Relaxed structures: Pm-3m BaNbO3(100) on Im-3m V(100)

1 cell of BaNbO3(100) on 2 of V(100), with [001] along [01-1]; the film is strained by +3.1% and +3.1% in the plane and −1.4% along its normal. The learned potential PET-MAD placed the film on the substrate, for up to three pairs of terminations. DFT then relaxed up to 6 Å on each side of the interface, with the rest of the substrate held and the rest of the film rigid, and the same atoms of each slab alone.

The interface (3 Ba, 3 Nb, 9 O and 16 V atoms), relaxed in r2SCAN+rVV10:
31
Lattice="2.9789 2.9789 0 -2.9789 2.9789 0 0 0 35.84" pbc="T T F"
V -1.492 4.461 6.872
V 1.487 4.461 6.872
V -0.001 2.973 8.208
V -0.001 5.952 8.208
V -1.49 4.466 9.706
V 1.489 4.466 9.706
V 0 2.977 11.232
V 0 5.956 11.232
V -1.49 1.491 12.659
V 1.489 1.491 12.689
V -0.003 0.005 14.184
V -0.003 2.984 14.184
V -1.494 1.497 15.64
V 1.485 1.496 15.723
V -0.006 0.009 17.075
V -0.005 2.987 17.075
Nb 1.483 1.498 18.851
O -0.006 0.008 19.012
O -0.006 2.987 19.012
Ba -1.495 1.498 20.888
O 1.484 1.498 21.018
Nb 1.484 1.498 22.94
O -0.006 0.008 22.995
O -0.005 2.987 22.995
Ba -1.495 1.497 24.929
O 1.484 1.497 24.981
O -0.005 0.009 26.995
Nb 1.485 1.501 27.009
O -0.003 2.991 26.996
Ba -1.487 1.504 28.805
O 1.476 1.492 28.967

The strained slab of Pm-3m BaNbO3(100) alone (3 Ba, 3 Nb and 9 O atoms), relaxed in r2SCAN+rVV10:
15
Lattice="2.9789 2.9789 0 -2.9789 2.9789 0 0 0 23.04" pbc="T T F"
O 0.02 2.96 6.53
O 2.939 2.96 6.53
Nb 1.478 1.577 6.584
Ba -1.501 1.526 8.438
O 1.48 1.485 8.488
O -0.01 0.014 10.511
Nb 1.48 1.504 10.499
O -0.007 2.993 10.51
Ba -1.497 1.5 12.477
O 1.481 1.501 12.53
O -0.008 0.012 14.544
O -0.005 2.994 14.545
Nb 1.483 1.504 14.558
Ba -1.49 1.506 16.354
O 1.474 1.495 16.516
